Relaxed structures from a DFT study of the asymmetric 48.6° grain boundary (2 -5 0)/(-14 -1 8) (Σ87) in fluorite CoSi2

They can include metastable forms and reference structures, such as a clean host or a free molecule. Learned potentials proposed many of the starting structures, and made any amorphous part.

A form of the boundary (195 Co and 390 Si atoms), relaxed in r2SCAN:
585
Lattice="15.9466 0 0.0126 7.9733 14.3125 0.0003 -0.7645 0.3653 32.4955" pbc="T T T"
Co 0 0 0
Co 10.645 0.03 0.119
Si 3.974 4.232 0.233
Si 14.593 4.174 0.204
Si 17.252 4.2 0.184
Si 6.66 4.224 0.276
Si 9.324 4.221 0.287
Si 11.958 4.204 0.285
Co 5.334 8.381 0.528
Co 10.634 8.377 0.528
Co 15.925 8.383 0.511
Si 17.313 12.522 0.713
Si 11.965 12.567 0.731
Si 14.588 12.552 0.688
Si 9.315 12.581 0.767
Si 19.948 12.6 0.848
Co 2.614 2.441 0.886
Si 22.604 12.614 0.869
Co 8.006 2.5 1.044
Co 13.271 2.455 1.031
Si 3.973 6.677 1.244
Si 14.592 6.665 1.232
Si 17.28 6.678 1.239
Si 11.947 6.632 1.252
Si 6.683 6.681 1.261
Si 9.302 6.65 1.295
Co 13.286 10.83 1.492
Co 18.613 10.813 1.47
Si 3.949 0.711 1.6
Si 6.693 0.7 1.583
Co 7.975 10.861 1.574
Si 1.324 0.726 1.728
Si 14.621 0.741 1.756
Si 9.331 0.783 1.827
Si 11.936 0.77 1.868
Co 15.909 4.931 1.915
Co 5.341 4.984 2.012
Co 10.631 4.905 2.064
Si 11.965 9.104 2.235
Si 17.266 9.114 2.238
Si 6.635 9.121 2.311
Si 9.301 9.109 2.265
Si 14.617 9.104 2.26
Si 19.959 9.124 2.272
Co 15.979 13.279 2.361
Si 4.014 3.202 2.511
Co 10.665 13.308 2.515
Si 17.215 3.183 2.592
Co 21.248 13.37 2.615
Si 14.615 3.203 2.73
Si 6.673 3.252 2.721
Si 9.289 3.2 2.831
Si 11.971 3.185 2.808
Co 13.256 7.362 2.983
Co 18.624 7.424 3.029
Co 7.966 7.368 3.062
Co 5.333 1.475 3.229
Si 14.676 11.54 3.158
Si 12.039 11.61 3.24
Si 17.291 11.551 3.19
Si 19.934 11.561 3.209
Si 6.642 11.604 3.3
Si 9.29 11.628 3.266
Co 15.929 1.467 3.52
Si 17.218 5.705 3.615
Co 10.618 1.494 3.712
Si 14.605 5.632 3.683
Si 4.06 5.755 3.728
Si 9.304 5.619 3.792
Si 11.971 5.618 3.801
Si 6.631 5.662 3.807
Si 14.538 14.047 3.868
Co 15.967 9.847 4.031
Co 10.668 9.888 3.967
Co 21.223 9.859 4.073
Si 17.253 13.969 4.136
Si 12.039 14.077 4.142
Co 2.678 4.009 4.153
Si 9.398 14.144 4.186
Si 22.538 14.127 4.301
Si 19.953 14.093 4.379
Co 13.341 3.888 4.535
Co 7.926 3.875 4.611
Si 11.943 8.093 4.713
Si 14.605 8.077 4.672
Si 9.335 8.164 4.713
Si 3.985 2.286 4.784
Si 6.599 8.097 4.784
Si 17.309 8.132 4.751
Si 19.904 8.125 4.859
Co 18.633 12.276 4.907
Si 1.441 2.279 5.027
Co 13.537 12.381 5.032
Si 6.513 2.076 5.089
Co 7.955 12.473 5.052
Si 9.047 1.909 5.307
Si 14.72 2.203 5.316
Si 11.988 2.224 5.4
Co 15.931 6.334 5.42
Co 10.669 6.324 5.612
Si 12.103 10.596 5.575
Si 9.273 10.657 5.614
Co 5.27 6.329 5.697
Si 6.591 10.69 5.734
Co 15.593 14.372 5.738
Si 14.727 10.528 5.831
Si 17.337 10.513 5.793
Co 2.973 0.729 5.948
Si 19.908 10.538 5.921
Si 3.876 4.566 6.02
Si 17.399 4.73 5.97
Si 6.466 4.416 6.151
Si 14.748 4.542 6.244
Si 12.046 4.565 6.331
Si 9.156 4.778 6.305
Co 7.926 8.964 6.425
Si 17.106 12.905 6.429
Co 13.222 0.636 6.476
Co 13.307 8.747 6.468
Si 12.061 13.121 6.538
Si 9.463 13.343 6.48
Co 18.589 8.771 6.687
Si 19.818 12.975 6.679
Si 22.524 13.088 6.706
Co 4.887 2.614 6.812
Co 16.393 2.982 7.008
Si 9.124 7.133 6.976
Si 14.503 6.93 7.093
Si 16.929 7.36 7.111
Si 14.557 12.794 7.08
Co 10.663 11.473 7.172
Si 3.725 6.776 7.284
Si 6.914 1.186 7.421
Si 12.012 6.933 7.39
Si 6.506 7.223 7.397
Si 15.451 1.003 7.493
Si 9.492 2.747 7.496
Si 2.648 2.759 7.498
Co 21.289 11.478 7.606
Co 16.21 11.216 7.726
Co 11.744 2.671 7.827
Si 11.822 9.697 7.82
Co 1.646 0.764 8.043
Si 15.037 9.178 7.965
Co 5.571 4.959 8.099
Co 13.468 5.089 8.133
Si 6.562 9.581 8.05
Si 9.056 10.364 8.22
Si 4.025 0.695 8.32
Si 11.896 0.463 8.464
Si 18.09 12.713 8.522
Co 18.777 10.602 8.639
Si 13.726 2.227 8.703
Si 15.524 4.173 8.739
Si 10.327 13.04 8.717
Co 8.497 8.297 8.773
Co 12.602 12.722 8.774
Si 5.772 2.71 8.874
Si 7.654 4.395 8.87
Co 22.072 14.209 8.862
Si 19.161 8.427 9.016
Co 7.987 2.146 9.125
Si 17.273 6.274 9.089
Si 9.372 6.201 9.227
Co 17.718 4.095 9.282
Si 10.797 8.254 9.328
Co 3.668 6.153 9.519
Co 5.616 8.068 9.532
Si 20.774 10.264 9.517
Si 6.719 12.113 9.504
Si 14.838 12.266 9.47
Co 11.571 6.158 9.571
Si 13.052 10.539 9.577
Si 10.273 1.969 9.739
Si 8.331 14.152 9.706
Si 16.449 14.359 9.794
Si 2.251 1.906 9.938
Si 11.906 3.906 9.873
Si 3.961 3.909 9.989
Co 15.217 10.066 9.952
Co 8.925 11.889 10.032
Si 5.911 5.829 10.205
Si 13.756 5.905 10.222
Co 18.625 14.047 10.199
Co 4.481 1.725 10.431
Co 14.157 3.61 10.407
Si 15.658 7.905 10.392
Si 17.437 9.869 10.406
Si 7.575 7.693 10.651
Si 9.312 9.726 10.651
Si 11.186 11.815 10.707
Si 19.112 11.802 10.663
Co 17.892 7.579 10.788
Si 20.852 13.719 10.805
Si 12.917 13.807 10.82
Si 14.597 1.358 10.934
Co 8.047 5.489 10.862
Si 6.684 1.437 11.017
Si 16.4 3.363 11.092
Co 11.587 9.576 11.07
Si 8.46 3.292 11.167
Si 18.164 5.311 11.31
Co 21.344 11.502 11.278
Si 10.316 5.36 11.378
Co 15.132 13.523 11.374
Co 0.85 1.123 11.527
Si 12.048 7.349 11.5
Si 4.131 7.417 11.477
Co 10.679 3.123 11.662
Si 5.852 9.292 11.674
Si 13.833 9.333 11.67
Co 4.445 5.163 11.836
Si 7.602 11.253 11.873
Si 15.591 11.297 11.852
Co 14.304 7.097 12.001
Si 9.351 13.229 11.981
Si 17.352 13.278 12.005
Si 3.125 0.921 12.141
Si 11.13 0.914 12.124
Si 12.89 2.899 12.241
Si 4.91 2.931 12.343
Si 14.653 4.834 12.389
Co 8.03 9.029 12.354
Co 17.814 11.057 12.365
Si 6.655 4.844 12.543
Co 11.58 13.03 12.549
Si 16.517 6.865 12.606
Co 13.341 0.666 12.667
Si 8.511 6.786 12.748
Si 18.238 8.83 12.739
Co 7.124 2.634 12.902
Si 10.28 8.823 12.873
Co 16.858 4.6 12.974
Si 12.029 10.799 13.007
Si 20.002 10.798 13.006
Si 13.802 12.774 13.123
Si 21.78 12.767 13.144
Co 10.734 6.606 13.239
Si 7.593 0.419 13.306
Si 15.543 0.41 13.321
Si 1.363 2.382 13.424
Si 9.363 2.4 13.446
Co 4.503 8.581 13.367
Si 3.143 4.385 13.611
Si 11.148 4.354 13.596
Co 14.245 10.55 13.56
Co 8.055 12.516 13.715
Si 4.928 6.348 13.789
Si 12.956 6.352 13.764
Co 9.815 0.19 13.871
Si 14.705 8.324 13.934
Co 3.577 2.167 14.023
Si 6.691 8.304 14.049
Co 13.367 4.109 14.139
Si 16.478 10.314 14.11
Si 8.49 10.302 14.194
Si 10.269 12.28 14.306
Si 18.247 12.28 14.286
Co 7.13 6.08 14.416
Si 20.004 14.241 14.431
Co 16.928 8.086 14.487
Si 12.024 14.251 14.45
Si 5.796 1.893 14.624
Si 13.791 1.89 14.578
Si 15.569 3.865 14.741
Co 10.713 10.064 14.744
Si 7.596 3.863 14.801
Si 17.347 5.852 14.877
Co 20.46 12.031 14.874
Si 9.375 5.846 14.969
Co 14.245 13.992 15.028
Si 11.153 7.833 15.135
Si 19.13 7.833 15.109
Co 16.007 1.656 15.177
Co 9.821 3.628 15.329
Si 12.927 9.803 15.292
Si 20.897 9.807 15.289
Co 3.606 5.604 15.508
Si 6.725 11.773 15.455
Si 14.696 11.778 15.451
Si 8.488 13.749 15.613
Si 16.463 13.755 15.598
Co 13.379 7.576 15.663
Si 2.273 1.405 15.758
Si 10.264 1.413 15.764
Si 4.049 3.382 15.927
Si 12.038 3.373 15.886
Co 7.153 9.553 15.918
Si 13.802 5.347 16.045
Co 16.923 11.544 16.009
Si 5.809 5.345 16.142
Si 15.598 7.34 16.219
Co 10.702 13.51 16.197
Co 12.454 1.168 16.311
Si 7.557 7.338 16.289
Si 17.346 9.332 16.366
Co 6.233 3.134 16.5
Si 9.353 9.33 16.463
Co 16.002 5.125 16.59
Si 11.117 11.305 16.623
Si 19.107 11.296 16.582
Si 12.891 13.265 16.744
Co 9.776 7.102 16.845
Si 20.882 13.273 16.751
Si 6.692 0.923 16.91
Si 14.667 0.928 16.895
Co 19.55 9.074 17.001
Si 8.459 2.9 17.058
Si 16.43 2.905 17.053
Si 2.258 4.871 17.219
Si 10.229 4.875 17.217
Co 13.334 11.05 17.179
Co 7.149 13.021 17.332
Si 4.025 6.845 17.399
Si 12.002 6.845 17.373
Co 8.911 0.686 17.48
Si 13.78 8.832 17.539
Co 2.695 2.646 17.634
Si 5.809 8.825 17.631
Si 15.559 10.814 17.708
Co 12.443 4.614 17.764
Si 7.587 10.813 17.767
Si 9.364 12.788 17.93
Si 17.36 12.785 17.885
Co 6.227 6.592 18.021
Si 3.152 0.436 18.077
Si 11.131 0.427 18.058
Co 16.025 8.598 18.092
Si 4.909 2.398 18.223
Si 12.887 2.398 18.202
Si 14.666 4.376 18.314
Si 6.678 4.363 18.398
Co 9.789 10.569 18.369
Si 16.465 6.373 18.459
Co 19.578 12.511 18.485
Si 8.451 6.354 18.574
Co 13.34 14.487 18.637
Si 10.199 8.326 18.744
Si 18.227 8.33 18.72
Co 15.101 2.162 18.793
Co 8.91 4.128 18.949
Si 12.007 10.324 18.912
Si 20.012 10.293 18.897
Co 18.652 6.097 19.141
Si 13.792 12.278 19.062
Si 21.792 12.296 19.085
Si 7.613 14.268 19.188
Si 15.563 14.259 19.202
Co 12.422 8.072 19.27
Si 1.376 1.911 19.364
Si 9.354 1.903 19.385
Si 3.153 3.88 19.503
Si 11.127 3.879 19.502
Co 6.297 10.078 19.534
Si 12.875 5.854 19.635
Co 16.032 12.044 19.607
Si 4.917 5.848 19.769
Si 14.644 7.892 19.76
Co 9.814 14.012 19.842
Si 6.638 7.813 19.902
Co 11.576 1.648 19.959
Si 16.5 9.834 19.965
Co 5.341 3.621 20.143
Si 8.502 9.844 20.119
Co 15.126 5.649 20.155
Si 18.245 11.747 20.165
Si 10.266 11.779 20.267
Si 12.026 13.764 20.384
Si 20.031 13.757 20.367
Si 5.803 1.399 20.503
Si 13.804 1.449 20.527
Co 8.851 7.581 20.507
Si 15.553 3.425 20.635
Si 7.564 3.381 20.657
Co 18.711 9.515 20.672
Si 9.322 5.345 20.838
Si 17.304 5.386 20.834
Co 12.477 11.555 20.846
Si 11.108 7.329 21.008
Si 19.024 7.261 21.031
Co 22.306 13.555 20.981
Co 8.024 1.154 21.134
Si 12.839 9.318 21.13
Co 1.812 3.176 21.231
Si 4.991 9.367 21.198
Si 14.695 11.386 21.342
Co 11.568 5.102 21.438
Si 6.755 11.315 21.416
Si 16.471 13.241 21.492
Co 15.108 9.189 21.647
Si 8.558 13.319 21.575
Si 10.239 0.87 21.688
Si 2.303 0.959 21.704
Co 5.263 7.099 21.721
Si 4.043 2.876 21.845
Si 11.969 2.863 21.801
Si 13.843 4.951 21.858
Si 15.581 6.985 21.857
Si 5.719 4.809 22.102
Si 7.497 6.773 22.116
Co 8.999 11.068 22.101
Co 18.674 12.953 22.077
Co 4.53 0.631 22.309
Si 9.399 8.773 22.286
Si 17.245 8.849 22.303
Co 14.231 2.789 22.476
Si 19.194 10.769 22.519
Co 7.938 4.612 22.556
Si 11.249 10.772 22.635
Si 20.905 12.772 22.57
Si 6.706 0.319 22.714
Si 14.825 0.526 22.803
Si 12.882 12.709 22.77
Si 10.103 4.139 22.932
Co 11.584 8.52 22.938
Si 8.317 2.412 23.038
Si 16.436 2.565 23.004
Si 2.381 4.414 22.991
Co 17.539 6.61 22.976
Co 19.488 8.525 22.99
Si 12.359 6.424 23.181
Co 5.437 10.583 23.226
Si 13.784 8.476 23.281
Si 5.882 8.404 23.42
Co 15.168 12.532 23.384
Si 3.994 6.25 23.492
Co 1.084 0.469 23.647
Si 15.502 10.283 23.638
Si 17.384 11.968 23.634
Co 10.553 1.956 23.734
Co 14.658 6.381 23.736
Si 12.829 1.638 23.791
Si 7.632 10.505 23.769
Si 9.43 12.451 23.805
Co 4.378 4.075 23.869
Si 5.065 1.964 23.986
Si 11.26 14.215 24.044
Si 19.131 13.982 24.189
Si 14.099 4.314 24.288
Co 9.687 9.589 24.375
Co 17.584 9.719 24.409
Si 16.593 5.097 24.458
Si 8.118 5.5 24.543
Co 21.509 13.914 24.465
Si 11.333 4.98 24.689
Co 11.411 12.007 24.681
Co 6.945 3.462 24.783
Co 1.867 3.2 24.903
Si 13.664 11.931 25.012
Si 20.508 11.919 25.01
Si 7.704 13.675 25.015
Si 16.65 7.455 25.111
Si 11.144 7.745 25.118
Si 16.242 13.491 25.087
Si 19.431 7.902 25.225
Co 12.493 3.205 25.336
Si 8.598 1.884 25.428
Si 6.226 7.318 25.398
Si 8.652 7.748 25.415
Si 14.032 7.544 25.532
Co 6.763 11.696 25.5
Co 18.269 12.063 25.697
Si 0.631 1.59 25.802
Si 3.337 1.703 25.829
Co 4.567 5.907 25.822
Si 13.692 1.335 26.029
Si 11.095 1.557 25.97
Co 9.849 5.931 26.041
Co 9.934 14.042 26.032
Si 6.05 1.772 26.08
Co 15.229 5.713 26.083
Si 13.999 9.9 26.203
Si 11.11 10.113 26.177
Si 8.407 10.136 26.264
Si 16.689 10.262 26.357
Si 5.756 9.947 26.538
Si 19.279 10.111 26.488
Si 3.248 4.14 26.588
Co 20.182 13.949 26.56
Si 8.428 4.15 26.677
Si 5.818 4.165 26.715
Co 7.562 0.306 26.77
Si 16.565 3.988 26.775
Co 17.885 8.349 26.811
Si 13.883 4.021 26.895
Si 11.053 4.082 26.933
Co 12.486 8.354 26.896
Co 7.224 8.344 27.088
Si 11.167 12.454 27.108
Si 8.435 12.475 27.192
Si 14.109 12.769 27.201
Si 16.642 12.602 27.419
Co 15.2 2.205 27.457
Co 9.618 2.297 27.477
Si 21.714 12.399 27.482
Co 4.522 2.402 27.601
Si 3.251 6.553 27.649
Si 16.556 6.581 27.725
Si 19.171 12.392 27.724
Si 5.847 6.546 27.758
Si 13.821 6.514 27.795
Si 8.55 6.601 27.836
Si 11.212 6.584 27.795
Co 15.229 10.803 27.897
Co 9.815 10.79 27.973
Si 3.203 0.585 28.13
Si 0.617 0.551 28.207
Si 13.758 0.534 28.322
Si 11.117 0.601 28.366
Si 5.903 0.709 28.372
Co 1.933 4.819 28.435
Co 20.478 10.669 28.356
Co 7.188 4.831 28.478
Co 12.488 4.789 28.541
Si 8.617 0.631 28.641
Si 16.525 9.016 28.701
Si 11.185 9.059 28.707
Si 13.851 9.059 28.716
Si 19.096 8.923 28.78
Si 8.55 9.046 28.825
Co 12.537 13.184 28.796
Si 5.938 8.973 28.893
Co 7.227 13.211 28.988
Si 13.865 3.05 29.242
Si 16.513 3.074 29.208
Si 3.221 3.117 29.299
Si 5.864 3.127 29.319
Si 11.116 3.068 29.268
Co 17.823 13.203 29.28
Si 8.48 3.137 29.351
Co 15.19 7.31 29.447
Co 4.532 7.254 29.48
Co 9.899 7.316 29.526
Si 11.185 11.493 29.7
Si 13.866 11.478 29.678
Si 16.483 11.426 29.788
Si 8.54 11.474 29.779
Co 1.907 1.308 29.893
Si 5.94 11.495 29.916
Co 12.491 1.37 29.994
Si 19.141 11.476 29.998
Co 7.177 1.398 30.147
Si 3.197 5.553 30.236
Si 8.538 5.574 30.248
Si 13.855 5.569 30.244
Si 16.52 5.557 30.197
Si 5.889 5.564 30.27
Si 11.19 5.573 30.274
Co 12.524 9.773 30.444
Co 17.814 9.694 30.496
Co 7.247 9.747 30.593
Si 11.22 13.908 30.64
Si 13.824 13.895 30.682
Si 8.534 13.937 30.753
Si 21.831 13.952 30.78
Co 15.181 3.817 30.935
Si 16.463 13.978 30.925
Si 19.207 13.967 30.909
Co 9.869 3.847 31.016
Co 4.542 3.865 31.038
Si 13.854 8.027 31.213
Si 16.472 7.997 31.247
Si 5.875 7.999 31.269
Si 8.564 8.013 31.276
Si 11.208 8.045 31.256
Si 19.182 8.001 31.265
Co 9.884 12.223 31.478
Co 15.149 12.178 31.464
Si 0.551 2.064 31.64
Co 20.542 12.237 31.623
Si 3.207 2.078 31.66
Si 13.84 2.097 31.742
Si 8.568 2.126 31.82
Si 11.191 2.111 31.777
Si 5.843 2.155 31.795
Co 7.231 6.294 31.998
Co 12.521 6.301 31.98
Co 17.821 6.297 31.98
Si 11.198 10.474 32.223
Si 13.831 10.457 32.222
Si 16.495 10.454 32.233
Si 19.181 10.446 32.276
Si 5.903 10.478 32.324
Si 8.562 10.504 32.304
Co 12.51 14.647 32.389
